Relaxed structures: In0.875Ga0.125As/Al0.25Ga0.75As0.3125Sb0.6875 on InP0.6875Sb0.3125(001)

Each layer is strained to the substrate's lattice, and an alloy is one quasirandom cell.

Bulk Al0.25Ga0.75As0.3125Sb0.6875, strained in its (001) plane (4 Al, 5 As, 12 Ga and 11 Sb atoms), relaxed in r2SCAN+rVV10:
32
Lattice="8.6069 0 0 0 8.6069 0 0 0 11.7524" pbc="T T T"
Ga 4.292 4.313 0.572
Ga 0.011 4.414 0.631
Al 8.503 8.502 0.714
Ga 4.367 8.594 0.651
Sb 2.164 4.327 2.131
Sb 6.443 4.316 2.131
Sb 2.157 8.587 2.128
As 6.431 8.586 2.101
Al 6.457 2.015 3.553
Ga 2.156 2.148 3.623
Al 6.442 6.584 3.577
Ga 2.175 6.462 3.658
Sb 0.008 2.112 5.145
Sb 4.301 2.114 5.144
Sb 0.01 6.49 5.15
Sb 4.306 6.494 5.151
Ga 4.315 4.318 6.609
Ga 8.602 4.301 6.636
Ga 0.117 8.605 6.747
Ga 4.197 8.591 6.73
Sb 6.439 4.321 8.149
Sb 6.445 8.595 8.148
Sb 2.174 4.31 8.151
As 2.174 8.593 8.184
Ga 2.243 2.052 9.584
Al 6.341 2.151 9.646
Ga 2.168 6.547 9.643
Ga 6.45 6.464 9.684
Sb 0.006 2.137 11.022
As 4.29 2.123 11.027
As 4.312 6.481 11.013
As 8.605 6.488 11.006

A superlattice of the two layers (7 Al, 30 As, 20 Ga, 21 In and 18 Sb atoms), relaxed in r2SCAN:
96
Lattice="8.6069 0 0 0 8.6069 0 0 0 35.5471" pbc="T T T"
Ga 4.324 4.282 0.734
In 8.583 4.292 0.713
In 0.01 0.008 0.752
In 4.296 0.028 0.779
As 2.243 4.279 2.129
As 6.36 4.289 2.162
As 2.144 0.02 2.274
As 6.464 0.012 2.253
In 6.444 2.172 3.738
In 2.168 6.418 3.694
In 6.439 6.434 3.704
In 2.164 2.186 3.767
As 0 6.437 5.195
As 4.302 6.449 5.221
As 4.323 2.152 5.281
As 8.587 2.163 5.263
In 4.328 4.326 6.758
In 8.579 4.328 6.755
In 4.323 8.578 6.758
In 8.58 8.575 6.755
As 2.15 4.304 8.21
As 2.158 8.603 8.238
As 6.454 4.401 8.308
As 6.439 8.498 8.334
In 2.172 2.167 9.724
In 6.437 2.164 9.733
In 2.167 6.437 9.725
Ga 6.432 6.428 9.736
As 8.508 6.449 11.099
As 0.005 2.149 11.193
As 4.393 6.357 11.185
As 4.301 2.248 11.271
Ga 4.315 4.322 12.642
In 4.323 8.584 12.641
In 8.585 8.576 12.644
In 8.6 4.326 12.652
As 2.257 4.328 14.065
As 6.351 4.306 14.056
As 2.153 8.585 14.123
As 6.453 8.605 14.159
In 2.174 2.157 15.602
In 6.434 2.183 15.605
In 6.427 6.426 15.611
In 2.18 6.45 15.647
As 8.596 2.163 17.11
As 8.587 6.447 17.128
As 4.316 2.144 17.159
As 4.325 6.463 17.184
Al 8.508 0.009 18.414
Ga 8.591 4.303 18.423
Ga 4.377 0.006 18.494
Ga 4.319 4.297 18.452
Sb 2.129 0.008 19.895
As 6.473 0.01 19.875
Sb 2.142 4.298 19.923
Sb 6.466 4.297 19.976
Al 6.473 6.605 21.343
Al 6.464 2.004 21.368
Ga 2.149 2.142 21.428
Ga 2.135 6.468 21.403
Sb 0.009 2.111 22.946
Sb 4.301 2.111 22.93
Sb 0.008 6.498 22.937
Sb 4.297 6.503 22.873
Ga 4.316 4.336 24.36
Ga 8.602 4.307 24.413
Ga 0.118 8.605 24.528
Ga 4.196 8.579 24.486
Sb 2.178 4.317 25.911
Sb 6.436 4.33 25.914
As 2.178 8.59 25.938
Sb 6.442 8.594 25.905
Ga 2.245 2.048 27.329
Al 6.342 2.149 27.398
Ga 6.452 6.474 27.444
Ga 2.169 6.555 27.392
As 4.307 6.489 28.748
Sb 0.012 2.124 28.775
As 4.287 2.117 28.763
As 0.005 6.505 28.758
Ga 4.284 4.316 30.031
Ga 0.023 4.421 30.104
Ga 4.365 8.592 30.141
Al 8.51 8.499 30.249
Sb 2.175 4.337 31.604
Sb 6.435 4.323 31.553
As 6.405 8.579 31.604
Sb 2.187 8.581 31.652
Al 6.432 2.056 32.989
Al 6.406 6.543 33.043
Ga 2.181 2.171 33.107
Ga 2.217 6.442 33.175
Sb 8.587 2.131 34.523
Sb 8.591 6.472 34.547
Sb 4.329 2.223 34.625
Sb 4.337 6.39 34.706
